Relaxed point defects in Sc2O3 (Ia-3)

Each is one defect in a periodic cell, named by the atoms that it adds and removes. Nearby atoms may have rearranged, and its site needn't be the most stable one. Unless it was free, the lattice is the bulk crystal's, which may come from another functional.

One O vacancy (O47Sc32, charge -2), loosely relaxed in r2SCAN:
79
Lattice="0 0 -9.8356 0 9.8356 0 9.8356 0 0" pbc="T T T"
O 3.516 1.296 -8.896
O 6.31 3.633 -8.901
O 1.389 6.21 -8.891
O 8.442 8.541 -8.895
O 5.849 6.313 -8.554
O 8.908 1.394 -8.539
O 0.938 3.526 -8.536
O 3.971 8.457 -8.54
O 6.209 0.942 -8.449
O 3.633 3.984 -8.449
O 8.54 5.86 -8.438
O 1.285 8.904 -8.427
Sc 4.925 2.459 -7.734
Sc 9.83 7.382 -7.715
Sc 2.791 0.019 -7.359
Sc 2.108 4.93 -7.383
Sc 7.037 4.911 -7.379
Sc 7.727 9.825 -7.38
Sc 0.004 2.449 -7.016
Sc 4.915 7.381 -7.03
O 8.559 3.972 -6.314
O 3.633 5.864 -6.313
O 6.196 8.884 -6.324
O 1.286 0.962 -6.236
O 4.008 1.378 -6.224
O 5.87 3.523 -6.213
O 0.947 6.321 -6.204
O 8.87 8.417 -6.213
O 8.417 1.282 -5.899
O 1.414 3.647 -5.891
O 6.315 6.202 -5.876
O 3.514 8.548 -5.866
Sc 4.913 0.006 -4.923
Sc 9.784 0.03 -4.858
Sc 2.475 2.171 -4.902
Sc 7.399 2.795 -4.899
Sc 0.035 4.888 -4.886
Sc 4.941 4.931 -4.922
Sc 2.449 7.045 -4.911
Sc 7.383 7.712 -4.919
O 6.297 1.289 -4.002
O 3.603 3.649 -4.021
O 8.437 6.187 -3.985
O 1.38 8.576 -3.987
O 8.882 3.544 -3.638
O 3.978 6.317 -3.636
O 5.841 8.432 -3.638
O 3.64 0.924 -3.532
O 6.217 3.975 -3.523
O 1.295 5.88 -3.526
O 8.503 8.814 -3.507
Sc 4.918 2.446 -2.824
Sc 9.829 7.384 -2.805
Sc 2.089 0.045 -2.476
Sc 7.047 0.007 -2.471
Sc 2.785 4.855 -2.502
Sc 7.739 4.905 -2.457
Sc 0.062 2.415 -2.215
Sc 4.899 7.382 -2.113
O 6.203 5.858 -1.399
O 3.631 8.898 -1.386
O 8.52 0.901 -1.346
O 5.856 1.4 -1.293
O 3.992 3.514 -1.299
O 1.291 4.026 -1.333
O 8.892 6.308 -1.283
O 0.933 8.424 -1.277
O 1.393 1.298 -0.935
O 8.434 3.624 -0.948
O 3.511 6.199 -0.943
O 6.299 8.546 -0.933
Sc 4.911 0.007 -0.009
Sc 7.407 2.107 -0.018
Sc 2.443 2.821 -0.022
Sc 4.908 4.92 -0.015
Sc 9.828 4.895 -0.007
Sc 7.376 7.028 -0.01
Sc 2.452 7.733 -0.01
Sc 9.824 9.829 -0.032

One O vacancy (O47Sc32, charge -1, atomic moments summing to 0.6 μB), relaxed in r2SCAN:
79
Lattice="0 0 -9.8356 0 9.8356 0 9.8356 0 0" pbc="T T T"
O 3.511 1.293 -8.901
O 6.309 3.632 -8.902
O 1.385 6.214 -8.894
O 8.441 8.546 -8.903
O 5.846 6.313 -8.551
O 6.208 0.941 -8.45
O 8.904 1.394 -8.544
O 0.933 3.524 -8.541
O 3.625 3.985 -8.451
O 3.97 8.454 -8.54
O 8.538 5.863 -8.437
O 1.283 8.908 -8.431
Sc 4.918 2.461 -7.737
Sc 9.83 7.381 -7.722
Sc 2.795 0.017 -7.362
Sc 2.106 4.93 -7.385
Sc 7.027 4.914 -7.379
Sc 7.724 9.83 -7.382
Sc 0.001 2.455 -7.019
Sc 4.912 7.383 -7.029
O 8.552 3.975 -6.312
O 3.626 5.868 -6.312
O 6.198 8.891 -6.318
O 1.283 0.961 -6.246
O 4.002 1.381 -6.224
O 5.857 3.528 -6.215
O 0.94 6.321 -6.203
O 8.87 8.425 -6.212
O 8.418 1.285 -5.884
O 1.408 3.647 -5.886
O 6.312 6.206 -5.87
O 3.514 8.551 -5.86
Sc 4.909 0.007 -4.921
Sc 9.793 0.013 -4.89
Sc 2.477 2.169 -4.914
Sc 7.382 2.805 -4.913
Sc 0.022 4.896 -4.897
Sc 4.931 4.931 -4.92
Sc 2.449 7.044 -4.915
Sc 7.376 7.716 -4.916
O 6.3 1.29 -3.99
O 3.58 3.649 -4.005
O 8.441 6.194 -3.982
O 1.376 8.582 -3.98
O 8.875 3.534 -3.641
O 3.972 6.319 -3.635
O 5.842 8.441 -3.634
O 3.624 0.939 -3.533
O 6.212 3.98 -3.525
O 1.29 5.88 -3.527
O 8.513 8.843 -3.511
Sc 4.917 2.456 -2.82
Sc 9.829 7.382 -2.805
Sc 2.112 0.014 -2.466
Sc 7.034 0.006 -2.464
Sc 2.788 4.878 -2.485
Sc 7.732 4.91 -2.458
Sc 0.041 2.44 -2.188
Sc 4.907 7.378 -2.112
O 8.527 0.913 -1.364
O 6.202 5.858 -1.398
O 3.634 8.894 -1.384
O 5.851 1.399 -1.294
O 3.979 3.519 -1.297
O 1.292 4.025 -1.347
O 8.888 6.313 -1.287
O 0.935 8.432 -1.279
O 1.39 1.296 -0.971
O 8.435 3.628 -0.948
O 3.514 6.204 -0.942
O 6.303 8.545 -0.936
Sc 4.912 0.006 -0.004
Sc 9.83 0.005 -0.018
Sc 7.394 2.108 -0.013
Sc 2.441 2.819 -0.015
Sc 4.909 4.919 -0.012
Sc 9.826 4.903 -0.004
Sc 7.372 7.026 -0.004
Sc 2.453 7.729 -0.003
